Relaxed structures from a DFT study of an O vacancy holding one H in amorphous Ga-Zn oxide (Ga:Zn = 5:1)

They can include metastable forms and reference structures, such as a clean host or a free molecule. Learned potentials proposed many of the starting structures, and made any amorphous part.

A periodic cell (Ga60HO101Zn12, charge +1), relaxed in HSE06:
174
Lattice="12.7802 0 0 0 12.7802 0 0 0 12.7802" pbc="T T T"
Ga 9.348 10.641 0.143
O 9.885 12.438 0.088
O 3.091 11.662 0.212
O 0.711 2.33 0.328
O 3.233 1.627 0.483
Ga 5.114 8.696 0.549
Zn 8.305 7.372 0.581
O 5.978 0.041 0.661
O 10.715 4.228 0.688
O 7.048 4.272 0.807
O 2.711 4.778 0.806
Ga 11.79 2.697 0.876
H 0.076 10.516 0.918
Ga 4.228 0.223 0.987
O 9.434 9.028 1.014
O 4.439 7.085 1.13
O 8.59 1.651 1.207
Ga 5.785 5.674 1.214
O 0.778 9.94 1.255
O 1.738 7.364 1.388
Zn 2.188 3.073 1.482
Ga 2.184 11.076 1.814
O 11.308 1.218 1.851
O 8.305 11.687 1.875
Ga 9.74 0.214 2.024
Ga 7.759 3.098 1.967
Ga 10.676 8.132 2.043
O 1.287 12.694 2.029
Ga 3.106 6.073 2.054
Ga 0.298 8.225 2.103
O 5.452 9.586 2.14
Ga 6.917 0.169 2.243
O 7.138 6.697 2.165
O 9.784 6.481 2.294
O 11.024 11.542 2.515
O 12.152 3.688 2.591
Ga 10.776 4.917 2.6
O 4.762 5.134 2.635
O 3.86 12.391 2.671
O 6.491 1.95 2.778
Ga 12.395 12.778 2.755
O 8.924 4.115 3.123
Zn 6.204 8.11 3.246
O 2.739 10.15 3.282
Ga 4.581 10.738 3.294
O 2.045 2.534 3.408
Zn 7.917 10.596 3.426
Ga 8.25 5.966 3.503
O 2.273 5.595 3.607
Zn 2.487 0.642 3.691
O 9.048 0.858 3.745
O 6.333 11.85 3.677
O 10.595 8.816 3.875
O 0.549 8.306 3.954
Ga 12.698 2.82 4.102
O 7.763 8.88 4.079
Ga 11.031 10.626 4.124
O 12.487 1.022 4.285
O 11.506 5.863 4.293
Ga 5.056 5.389 4.442
Ga 5.73 2.177 4.456
O 4.937 7.313 4.492
Zn 9.178 2.686 4.569
O 4.592 3.557 4.637
O 12.676 11.26 4.595
Ga 2.693 3.651 4.824
O 6.891 5.257 4.784
Zn 1.4 9.936 4.814
Ga 11.845 7.617 4.852
O 9.446 10.991 4.964
O 4.722 0.78 5.118
Ga 2.124 6.591 5.067
O 8.925 6.682 5.141
O 4.87 10.303 5.101
O 10.959 3.277 5.184
O 0.832 3.916 5.273
Ga 8.932 12.743 5.338
O 7.313 2.268 5.436
Ga 9.041 8.579 5.382
O 2.018 12.72 5.474
Ga 5.656 11.99 5.579
Ga 4.44 8.598 5.703
Ga 0.16 0.054 5.847
Ga 12.236 5.02 5.79
O 2.618 8.222 5.815
O 3.373 5.329 5.898
O 0.523 6.672 6.068
Ga 7.905 5.716 6.315
O 10.779 8.233 6.291
O 7.386 12.157 6.271
O 9.882 0.939 6.541
O 2.944 2.561 6.49
Ga 3.351 0.677 6.563
O 0.699 9.726 6.832
O 12.749 1.744 6.856
Ga 11.088 2.615 6.912
O 8.108 9.193 6.95
Ga 7.102 2.924 7.102
O 8.45 4.215 7.22
O 11.85 12.078 7.226
O 4.632 12.215 7.217
Ga 1.29 8.071 7.292
O 5.025 8.411 7.39
Ga 3.715 4.375 7.478
O 11.684 4.47 7.462
Ga 7.905 10.946 7.541
O 5.576 3.911 7.563
O 7.108 6.618 7.72
Ga 1.407 2.349 7.807
Ga 10.999 8.014 8.097
Ga 12.491 10.618 8.086
Ga 10.426 0.18 8.216
O 2.291 0.71 8.184
Ga 6.792 8.486 8.172
O 2.105 4.026 8.318
O 12.733 7.514 8.537
O 10.361 2.208 8.585
O 6.483 10.469 8.628
O 7.525 2.127 8.67
Ga 6.146 5.334 8.698
O 9.18 11.594 8.685
O 4.364 5.753 8.762
O 2.418 7.852 8.781
O 10.21 6.591 8.92
Ga 4.209 7.592 8.871
O 11.028 9.67 8.858
Ga 5.044 11.6 8.886
Ga 11.544 5.32 9.102
Zn 8.852 3.565 9.221
O 0.373 2.612 9.599
O 0.701 11.104 9.554
Ga 2.038 12.359 9.6
O 8.292 8.669 9.744
O 5.751 8.065 9.79
O 3.459 11.066 9.783
O 11.278 0.292 9.914
Ga 1.431 4.038 10.049
O 7.351 5.013 10.021
Ga 1.134 7.202 10.036
Ga 9.543 10.218 9.998
O 5.477 0.084 10.117
Ga 6.65 1.464 10.091
Ga 11.445 2.229 10.12
O 0.313 5.499 10.148
Zn 8.646 6.727 10.109
O 10.619 4.169 10.276
O 2.345 0.7 10.999
O 2.916 3.74 10.992
Ga 6.83 9.146 10.986
O 7.944 0.642 11.115
O 5.662 2.67 11.063
Zn 12.772 10.215 11.148
Zn 3.8 2.036 11.316
O 2.61 6.618 11.253
O 0.756 8.47 11.367
O 10.808 10.537 11.418
O 8.196 10.527 11.461
Ga 3.8 10.693 11.547
O 8.502 3.306 11.567
Ga 6.695 4.096 11.666
O 5.597 10.44 11.665
Ga 11.291 12.499 11.662
Zn 6.746 12.025 11.756
O 10.921 1.868 11.919
Ga 9.802 4.631 11.948
O 9.11 6.3 11.936
Ga 3.499 5.159 11.967
Ga 9.036 1.578 12.193
O 5.315 5.294 12.152
O 0.181 12.096 12.289
O 3.51 9.111 12.421
Ga 2.137 7.917 12.487
O 6.702 8.165 12.546
Ga 1.459 0.681 12.647

A periodic cell (Ga60HO101Zn12, charge +1), relaxed in r2SCAN:
174
Lattice="12.7802 0 0 0 12.7802 0 0 0 12.7802" pbc="T T T"
O 1.046 9.845 -0.001
O 10.003 12.528 0.083
Ga 9.263 10.762 0.184
O 0.722 2.75 0.274
O 3.196 1.657 0.404
Zn 8.303 7.305 0.423
Ga 5.132 8.733 0.424
O 5.901 0.179 0.648
Ga 1.397 11.445 0.625
O 7.152 4.337 0.787
O 10.632 4.319 0.761
Ga 11.771 2.819 0.888
O 2.811 4.847 0.887
O 9.369 9.046 0.9
Ga 4.117 0.176 0.989
O 8.531 1.639 1.227
Ga 5.824 5.636 1.259
O 4.643 7.219 1.392
Zn 2.314 3.144 1.548
O 1.904 7.543 1.533
O 8.251 11.675 1.65
O 11.306 1.313 1.879
Ga 9.728 0.242 2.039
Ga 7.784 3.16 1.988
Ga 3.167 6.163 2.109
O 7.202 6.721 2.146
O 5.493 9.704 2.088
Ga 6.92 0.328 2.183
H 12.758 9.701 2.195
O 1.24 12.387 2.162
O 9.732 6.534 2.492
O 12.104 3.735 2.643
Ga 9.598 8.383 2.555
Ga 1.163 8.84 2.634
O 10.946 11.628 2.63
Ga 12.371 0.04 2.711
Ga 10.728 4.967 2.687
O 4.873 5.128 2.728
O 3.929 12.307 2.685
O 6.462 2.087 2.792
Zn 7.341 10.456 2.917
Zn 5.901 7.938 2.984
O 8.89 4.133 3.202
Ga 4.184 10.555 3.164
O 2.258 2.311 3.273
O 2.55 9.808 3.456
Zn 2.425 0.387 3.63
Ga 8.143 5.955 3.607
O 2.503 5.615 3.722
O 10.912 8.846 3.714
O 8.163 8.921 3.669
O 6.598 12.043 3.682
O 9.04 0.784 3.757
Ga 12.398 2.765 4.165
O 0.721 7.957 4.219
Ga 11.08 10.633 4.184
O 12.612 0.961 4.279
Ga 5.649 2.217 4.463
O 11.477 5.797 4.472
O 4.997 7.416 4.538
Zn 9.02 2.607 4.617
Ga 4.931 5.432 4.587
Ga 2.63 3.339 4.76
O 4.496 3.575 4.808
Ga 11.795 7.583 4.784
O 12.657 11.159 4.814
O 6.835 5.282 4.888
O 4.905 10.322 4.909
Ga 2.144 6.769 5.043
O 4.706 0.749 5.064
O 0.822 3.81 5.131
O 10.812 3.131 5.155
O 8.782 6.9 5.186
Zn 1.558 10.162 5.24
O 9.558 10.798 5.198
Ga 8.926 12.578 5.308
Ga 9.018 8.83 5.449
Ga 5.711 11.992 5.403
O 2.025 12.33 5.436
O 7.227 2.307 5.462
Ga 4.457 8.689 5.739
Ga 12.468 5.046 5.877
Ga 0.144 12.747 5.896
O 2.645 8.367 5.953
O 3.603 5.652 6.056
O 10.796 8.308 6.238
O 2.711 2.217 6.293
O 0.799 6.472 6.304
O 7.371 12.156 6.282
Ga 7.891 5.826 6.381
Ga 3.319 0.45 6.474
O 9.883 0.816 6.516
O 12.703 1.691 6.804
Ga 11.054 2.58 6.894
O 7.955 9.285 6.915
Ga 7.067 3.019 7.112
O 0.702 9.669 7.081
O 4.661 12.089 7.128
O 8.448 4.287 7.229
O 11.742 4.385 7.426
Ga 1.282 7.972 7.397
O 11.912 12.061 7.388
O 4.997 8.545 7.458
Ga 3.769 4.637 7.551
Ga 7.864 11.027 7.617
Ga 1.432 2.182 7.733
O 5.569 3.998 7.662
O 7.074 6.69 7.797
O 2.171 0.455 8.062
Ga 10.988 7.996 8.05
Ga 10.439 0.176 8.229
Ga 6.761 8.543 8.221
O 2.284 3.818 8.267
Ga 12.504 10.61 8.289
O 12.634 7.271 8.549
O 7.583 2.171 8.636
O 10.356 2.191 8.568
O 9.211 11.586 8.715
Ga 6.142 5.411 8.803
O 10.13 6.535 8.752
O 6.512 10.538 8.781
O 4.358 5.843 8.945
Ga 4.183 7.7 8.946
O 2.372 7.816 8.899
Ga 5.041 11.666 8.856
Ga 11.618 5.391 8.999
O 11.042 9.588 8.957
Zn 8.902 3.632 9.179
O 0.427 2.466 9.571
Ga 2.012 12.283 9.612
O 8.31 8.693 9.725
O 3.475 11.046 9.721
O 5.738 8.138 9.847
O 0.639 11.064 9.829
O 11.248 0.347 9.974
Ga 1.544 3.861 9.981
Zn 8.688 6.749 10.044
Ga 9.56 10.229 10.029
O 5.444 0.203 10.073
Ga 6.743 1.496 10.065
Ga 11.447 2.288 10.114
O 7.39 5.076 10.067
O 0.407 5.274 10.052
Ga 1.18 6.951 10.104
O 10.656 4.22 10.202
O 2.44 0.89 10.75
O 5.776 2.733 11.032
Ga 6.871 9.239 10.963
O 7.967 0.64 11.14
O 2.965 3.688 11.057
Zn 4.019 2.001 11.196
Zn 12.613 9.758 11.221
O 2.579 6.639 11.396
O 0.38 7.957 11.363
O 8.22 10.597 11.429
O 8.547 3.309 11.548
Ga 3.813 10.604 11.469
O 10.85 10.579 11.457
Ga 11.407 12.428 11.64
Ga 6.762 4.156 11.679
O 5.622 10.485 11.728
Zn 6.695 12.11 11.805
O 10.953 2.051 11.947
Ga 9.863 4.625 11.912
O 9.186 6.308 11.859
Ga 3.487 5.178 11.989
Ga 1.503 1.33 12.249
Ga 9.105 1.581 12.197
O 5.32 5.322 12.213
O 3.572 8.966 12.234
O 0.324 12.637 12.373
Ga 1.891 8.094 12.536
O 6.745 8.202 12.5
O 3.138 11.727 12.763

A periodic cell (Ga60HO101Zn12, charge +1), relaxed in HSE06:
174
Lattice="12.7802 0 0 0 12.7802 0 0 0 12.7802" pbc="T T T"
O 1.036 9.842 0.003
O 10.006 12.517 0.087
Ga 9.257 10.762 0.182
O 0.714 2.73 0.282
O 3.188 1.644 0.401
Zn 8.302 7.324 0.41
Ga 5.127 8.727 0.42
Ga 1.384 11.442 0.62
O 5.888 0.174 0.658
O 7.133 4.32 0.788
O 10.646 4.326 0.751
Ga 11.765 2.816 0.888
O 2.812 4.845 0.895
O 9.365 9.051 0.909
Ga 4.106 0.164 0.989
O 8.534 1.64 1.227
Ga 5.822 5.625 1.257
O 4.639 7.212 1.379
Zn 2.309 3.135 1.543
O 1.903 7.547 1.533
O 8.246 11.679 1.647
O 11.296 1.309 1.872
Ga 9.72 0.238 2.039
Ga 7.776 3.152 1.987
Ga 3.163 6.168 2.105
O 7.201 6.716 2.14
O 5.482 9.685 2.092
Ga 6.91 0.316 2.188
H 0.002 9.716 2.2
O 1.218 12.38 2.153
O 9.733 6.532 2.506
O 12.078 3.724 2.649
Ga 9.607 8.379 2.558
Ga 1.175 8.833 2.65
O 10.943 11.636 2.641
Ga 12.36 0.048 2.711
Ga 10.715 4.961 2.678
O 4.875 5.14 2.727
O 3.911 12.289 2.676
O 6.472 2.074 2.803
Zn 7.333 10.442 2.903
Zn 5.866 7.906 2.969
O 8.88 4.13 3.194
Ga 4.188 10.55 3.173
O 2.268 2.299 3.271
O 2.558 9.8 3.47
Zn 2.409 0.37 3.621
Ga 8.135 5.955 3.605
O 2.53 5.655 3.728
O 10.937 8.844 3.693
O 8.19 8.93 3.671
O 6.577 12.024 3.669
O 9.032 0.77 3.761
Ga 12.384 2.769 4.174
O 0.724 7.965 4.238
Ga 11.088 10.624 4.178
O 12.611 0.968 4.276
Ga 5.65 2.214 4.468
O 11.494 5.795 4.478
O 4.99 7.415 4.544
Zn 9.016 2.595 4.617
Ga 4.912 5.429 4.584
Ga 2.631 3.3 4.767
O 4.488 3.567 4.789
Ga 11.794 7.58 4.775
O 12.651 11.165 4.825
O 6.822 5.295 4.884
O 4.905 10.323 4.916
O 4.715 0.744 5.067
O 0.829 3.808 5.116
Ga 2.157 6.779 5.058
O 10.806 3.119 5.166
O 8.77 6.9 5.182
Zn 1.548 10.161 5.244
O 9.576 10.789 5.2
Ga 8.945 12.564 5.311
Ga 5.717 11.989 5.4
O 2.021 12.337 5.44
O 7.219 2.322 5.472
Ga 9.017 8.827 5.451
Ga 4.46 8.691 5.739
Ga 12.494 5.053 5.875
Ga 0.145 12.752 5.894
O 2.655 8.366 5.968
O 3.61 5.64 6.062
O 10.792 8.294 6.229
O 2.722 2.206 6.301
O 0.822 6.467 6.316
O 7.381 12.138 6.265
Ga 7.872 5.835 6.374
Ga 3.322 0.44 6.473
O 9.89 0.801 6.519
O 12.719 1.699 6.799
Ga 11.079 2.589 6.902
O 7.962 9.284 6.918
Ga 7.065 3.027 7.12
O 0.702 9.665 7.086
O 4.669 12.096 7.129
O 8.427 4.305 7.235
O 11.754 4.395 7.418
Ga 1.29 7.975 7.404
O 11.932 12.075 7.4
O 5.004 8.543 7.453
Ga 3.776 4.639 7.56
Ga 7.869 11.024 7.612
Ga 1.445 2.17 7.74
O 5.569 4 7.672
O 7.072 6.696 7.798
Ga 11.002 8 8.042
O 2.182 0.453 8.067
Ga 10.444 0.174 8.227
Ga 6.762 8.549 8.22
O 2.304 3.799 8.274
Ga 12.508 10.613 8.287
O 12.643 7.28 8.545
O 7.579 2.184 8.643
O 10.366 2.193 8.559
O 9.215 11.583 8.709
Ga 6.15 5.414 8.8
O 10.15 6.546 8.76
O 6.513 10.541 8.767
O 4.369 5.851 8.938
Ga 4.19 7.702 8.933
O 2.38 7.813 8.902
O 11.042 9.593 8.941
Ga 5.047 11.669 8.855
Ga 11.623 5.392 8.996
Zn 8.903 3.639 9.172
O 0.421 2.475 9.568
Ga 2.017 12.284 9.614
O 8.309 8.701 9.73
O 3.483 11.06 9.729
O 5.735 8.156 9.838
O 0.647 11.065 9.821
O 11.236 0.354 9.978
Ga 1.541 3.863 9.973
O 0.416 5.281 10.033
Zn 8.703 6.757 10.045
Ga 9.559 10.23 10.022
O 5.465 0.198 10.064
Ga 6.745 1.501 10.068
Ga 11.444 2.288 10.112
O 7.383 5.082 10.073
Ga 1.185 6.957 10.107
O 10.658 4.222 10.2
O 2.43 0.897 10.747
O 5.774 2.732 11.031
Ga 6.867 9.248 10.959
O 2.949 3.703 11.064
O 7.963 0.655 11.152
Zn 4.006 2.026 11.206
Zn 12.612 9.759 11.219
O 2.572 6.644 11.408
O 0.383 7.958 11.361
O 8.22 10.598 11.429
O 10.846 10.582 11.442
Ga 3.814 10.605 11.472
O 8.546 3.321 11.557
Ga 11.397 12.426 11.637
Ga 6.757 4.156 11.677
O 5.619 10.488 11.723
Zn 6.687 12.119 11.804
O 10.942 2.056 11.944
Ga 9.866 4.629 11.908
O 9.19 6.31 11.86
Ga 3.479 5.186 11.999
Ga 9.101 1.594 12.201
O 5.312 5.313 12.218
O 3.566 8.976 12.243
Ga 1.498 1.319 12.251
O 0.317 12.633 12.364
Ga 1.883 8.099 12.54
O 6.737 8.21 12.492
O 3.123 11.729 12.754

A periodic cell (Ga60HO101Zn12, charge +1), relaxed in r2SCAN:
174
Lattice="12.7802 0 0 0 12.7802 0 0 0 12.7802" pbc="T T T"
O 9.883 12.567 0.03
O 3.093 11.62 0.096
O 0.897 9.713 0.222
Ga 9.437 10.674 0.228
O 0.756 2.567 0.291
O 3.213 1.547 0.423
Ga 5.121 8.644 0.453
O 10.674 4.214 0.58
Zn 8.417 7.438 0.632
O 5.912 0.077 0.727
Ga 11.796 2.703 0.793
O 7.055 4.293 0.806
O 2.705 4.814 0.924
H 1.028 6.44 0.923
Ga 4.131 0.096 1.041
O 9.654 8.994 0.996
O 1.582 7.212 1.112
O 8.477 1.64 1.174
Ga 1.691 10.951 1.211
Ga 5.806 5.645 1.288
O 4.528 7.111 1.279
Zn 2.335 3.026 1.492
O 8.268 11.606 1.694
O 11.277 1.31 1.882
Ga 9.709 0.253 1.956
Ga 7.716 3.114 1.991
Ga 11.021 8.155 2.025
Ga 3.212 6.109 2.126
O 5.381 9.578 2.053
Ga 6.953 0.261 2.238
O 7.161 6.698 2.192
O 1.204 12.428 2.152
Ga 10.601 4.833 2.367
O 9.886 6.514 2.361
O 10.925 11.578 2.439
O 12.092 3.801 2.56
O 2.301 9.716 2.594
Ga 0.953 8.217 2.731
O 3.86 12.168 2.712
Ga 12.325 0.013 2.763
O 6.415 2.025 2.79
O 4.726 5.133 2.791
Ga 4.031 10.364 3.013
O 8.889 4.127 3.111
Zn 6.028 8.037 3.208
Zn 7.7 10.484 3.164
O 2.409 2.251 3.252
Ga 8.302 6.066 3.548
O 2.115 6.742 3.45
Zn 2.38 0.338 3.632
O 8.99 0.814 3.664
O 10.472 8.844 3.787
O 6.694 12.074 3.801
Ga 10.82 10.654 4.044
Ga 12.406 2.927 4.132
O 7.527 8.888 4.073
O 12.68 1.127 4.21
O 0.377 8.672 4.447
Ga 5.66 2.059 4.483
Zn 9.081 2.572 4.596
Ga 5.105 5.306 4.614
O 11.697 6.029 4.65
O 4.779 7.365 4.567
O 12.336 11.413 4.664
Ga 2.703 3.108 4.831
O 4.56 3.461 4.812
O 6.932 5.31 4.849
O 4.712 10.308 4.762
Ga 11.583 7.798 4.92
O 9.227 10.865 4.92
O 0.976 3.925 4.999
O 4.612 0.663 5.081
O 10.819 3.205 5.125
O 8.924 6.844 5.168
Ga 2.622 6.853 5.182
Ga 8.64 12.636 5.237
Zn 1.135 10.285 5.295
O 7.251 2.246 5.449
Ga 8.863 8.82 5.376
Ga 5.592 11.891 5.367
O 1.851 12.255 5.412
Ga 12.743 0.103 5.84
Ga 4.508 8.788 5.772
Ga 12.767 5.25 5.887
O 3.658 5.46 5.909
O 2.678 8.575 5.93
O 2.698 2.084 6.349
O 10.624 8.51 6.347
O 9.718 0.779 6.413
Ga 7.985 5.81 6.361
O 1.224 6.503 6.355
O 7.182 12.163 6.357
Ga 3.195 0.271 6.495
O 12.693 1.798 6.757
Ga 11.133 2.826 6.885
O 7.954 9.313 6.973
Ga 7.103 2.975 7.099
O 0.597 9.766 7.13
O 4.475 11.817 7.055
O 8.482 4.254 7.209
Ga 1.301 8.105 7.328
O 11.89 4.517 7.371
O 11.835 12.14 7.356
Ga 3.791 4.586 7.547
O 5.053 8.538 7.461
O 5.605 4.007 7.603
Ga 7.792 11.046 7.652
Ga 1.41 2.134 7.788
O 7.121 6.682 7.751
Ga 10.314 0.242 8.121
O 2.094 0.389 8.082
Ga 10.93 8.075 8.102
O 2.3 3.795 8.252
Ga 6.811 8.532 8.257
Ga 12.403 10.72 8.335
O 10.357 2.251 8.445
O 12.609 7.292 8.399
O 7.562 2.177 8.666
O 9.143 11.63 8.728
Ga 6.167 5.429 8.754
O 4.369 5.863 8.833
O 10.118 6.587 8.827
O 2.393 7.883 8.825
O 6.463 10.551 8.843
Ga 4.967 11.636 8.816
Ga 4.192 7.722 8.944
Ga 11.596 5.437 8.969
O 10.996 9.656 9.011
Zn 8.855 3.623 9.19
O 0.398 2.507 9.502
Ga 1.996 12.264 9.663
O 5.185 0.383 9.778
O 8.285 8.71 9.752
O 3.437 11.012 9.762
O 0.587 11.119 9.839
O 11.138 0.362 9.896
O 5.748 8.089 9.863
Ga 6.613 1.461 10.03
Ga 11.419 2.262 10.035
Ga 1.515 3.89 9.97
O 0.38 5.323 10.022
Ga 1.156 7.003 9.952
O 10.629 4.212 10.146
O 7.351 5.093 10.08
Zn 8.671 6.788 10.14
Ga 9.531 10.297 10.064
O 2.361 0.847 10.815
O 5.703 2.71 11.047
Ga 6.864 9.214 11.008
O 7.831 0.614 11.117
O 2.92 3.711 11.06
O 0.44 8.178 11.106
Zn 3.922 1.979 11.168
O 2.54 6.633 11.289
Zn 12.663 10.011 11.351
O 8.493 3.296 11.511
O 8.248 10.532 11.542
Ga 3.842 10.638 11.504
O 10.821 10.643 11.49
Ga 11.355 12.552 11.633
Ga 6.681 4.137 11.676
O 5.645 10.522 11.687
Ga 9.793 4.631 11.824
O 10.927 1.977 11.877
O 9.14 6.317 11.947
Ga 3.425 5.198 12.007
Zn 6.863 11.999 12.008
Ga 9.022 1.557 12.14
O 5.254 5.295 12.236
O 3.573 8.969 12.216
Ga 1.871 8.191 12.304
Ga 1.477 0.99 12.422
O 0.214 12.459 12.393
O 6.773 8.182 12.556

A periodic cell (Ga60HO101Zn12, charge +1), relaxed in HSE06:
174
Lattice="12.7802 0 0 0 12.7802 0 0 0 12.7802" pbc="T T T"
O 9.887 12.56 0.032
O 3.097 11.61 0.094
O 0.909 9.718 0.22
Ga 9.443 10.673 0.218
O 0.746 2.555 0.295
O 3.204 1.533 0.424
Ga 5.11 8.618 0.456
O 10.687 4.225 0.568
Zn 8.415 7.451 0.619
O 5.905 0.071 0.739
Ga 11.787 2.704 0.783
O 7.037 4.279 0.809
O 2.703 4.808 0.934
H 1.02 6.446 0.926
Ga 4.125 0.086 1.039
O 9.667 8.999 0.992
O 1.575 7.211 1.117
O 8.481 1.643 1.171
Ga 1.704 10.943 1.218
Ga 5.801 5.634 1.289
O 4.513 7.084 1.253
Zn 2.324 3.014 1.491
O 8.273 11.617 1.698
O 11.263 1.313 1.867
Ga 9.699 0.252 1.957
Ga 7.707 3.104 1.986
Ga 11.024 8.156 2.029
Ga 3.208 6.104 2.128
O 5.355 9.546 2.054
Ga 6.945 0.251 2.246
O 7.16 6.691 2.186
O 1.189 12.409 2.156
Ga 10.586 4.825 2.353
O 9.892 6.508 2.369
O 10.927 11.597 2.465
O 12.064 3.789 2.568
O 2.299 9.709 2.595
Ga 12.318 0.035 2.74
Ga 0.954 8.214 2.738
O 3.841 12.149 2.7
O 6.423 2.015 2.8
O 4.725 5.143 2.793
Ga 4.029 10.354 3.016
O 8.879 4.124 3.1
Zn 6.045 8.04 3.217
Zn 7.736 10.503 3.197
O 2.394 2.24 3.256
Ga 8.302 6.063 3.54
O 2.124 6.744 3.453
Zn 2.371 0.325 3.627
O 8.974 0.812 3.67
O 10.483 8.85 3.791
O 6.668 12.057 3.788
Ga 12.391 2.925 4.138
O 7.548 8.885 4.068
Ga 10.83 10.656 4.054
O 12.649 1.121 4.207
Ga 5.658 2.064 4.488
O 0.384 8.661 4.454
Zn 9.074 2.571 4.6
Ga 5.101 5.306 4.611
O 4.785 7.365 4.567
O 11.704 6.031 4.667
O 12.331 11.399 4.705
Ga 2.696 3.094 4.829
O 4.548 3.461 4.792
O 6.925 5.318 4.845
O 4.706 10.303 4.764
Ga 11.588 7.797 4.918
O 9.227 10.868 4.904
O 0.969 3.918 4.995
O 4.615 0.664 5.076
O 10.814 3.193 5.141
Ga 2.622 6.847 5.186
O 8.915 6.835 5.162
Ga 8.654 12.633 5.244
Zn 1.116 10.281 5.316
Ga 8.868 8.804 5.378
Ga 5.587 11.892 5.362
O 1.845 12.268 5.418
O 7.239 2.259 5.46
Ga 12.743 0.104 5.84
Ga 4.507 8.781 5.767
Ga 12.776 5.249 5.89
O 3.665 5.459 5.908
O 2.685 8.558 5.942
O 10.623 8.492 6.346
O 7.188 12.149 6.338
O 9.72 0.76 6.423
O 2.708 2.088 6.353
Ga 7.971 5.815 6.355
O 1.234 6.495 6.362
Ga 3.194 0.275 6.493
O 12.708 1.801 6.753
Ga 11.158 2.832 6.895
O 7.963 9.312 6.97
O 4.477 11.83 7.049
Ga 7.098 2.983 7.108
O 0.605 9.754 7.148
O 8.463 4.269 7.213
Ga 1.312 8.095 7.338
O 11.899 4.522 7.375
O 11.853 12.151 7.373
Ga 3.795 4.593 7.548
O 5.06 8.534 7.45
O 5.602 4.012 7.606
Ga 7.798 11.045 7.64
Ga 1.42 2.132 7.789
O 7.122 6.688 7.75
Ga 10.322 0.237 8.124
O 2.106 0.397 8.086
Ga 10.945 8.077 8.101
O 2.314 3.789 8.257
Ga 6.812 8.542 8.252
Ga 12.41 10.721 8.339
O 10.366 2.252 8.439
O 12.618 7.292 8.402
O 7.559 2.192 8.672
Ga 6.174 5.433 8.749
O 9.145 11.623 8.722
O 4.379 5.871 8.822
O 10.137 6.598 8.838
O 2.403 7.874 8.832
O 6.461 10.555 8.814
Ga 4.972 11.642 8.809
Ga 4.202 7.723 8.928
Ga 11.603 5.442 8.972
O 10.998 9.66 9.001
Zn 8.855 3.631 9.184
O 0.396 2.517 9.498
O 5.197 0.393 9.748
Ga 2.005 12.268 9.661
O 8.281 8.721 9.755
O 3.446 11.027 9.765
O 0.596 11.126 9.835
O 11.128 0.371 9.901
O 5.748 8.105 9.851
Ga 6.615 1.465 10.031
Ga 11.418 2.264 10.031
Ga 1.515 3.895 9.962
O 0.388 5.329 10.015
Ga 1.163 7.008 9.963
O 10.628 4.215 10.142
O 7.343 5.095 10.081
Zn 8.679 6.797 10.138
Ga 9.531 10.296 10.057
O 2.361 0.848 10.815
O 5.705 2.706 11.049
Ga 6.858 9.225 11.005
O 7.829 0.627 11.126
O 2.907 3.722 11.065
O 0.45 8.183 11.11
Zn 3.914 1.997 11.172
O 2.533 6.631 11.306
Zn 12.671 10.017 11.352
O 8.492 3.309 11.521
O 8.253 10.531 11.543
Ga 3.851 10.635 11.501
O 10.82 10.645 11.478
O 5.651 10.545 11.649
Ga 11.347 12.552 11.629
Ga 6.675 4.136 11.674
Ga 9.794 4.635 11.818
O 10.915 1.986 11.87
O 9.144 6.318 11.943
Ga 3.418 5.199 12.02
Zn 6.872 12.004 12.019
Ga 9.021 1.568 12.142
O 5.248 5.28 12.239
O 3.579 8.97 12.212
Ga 1.873 8.191 12.312
Ga 1.471 0.991 12.413
O 0.204 12.473 12.383
O 6.762 8.198 12.551
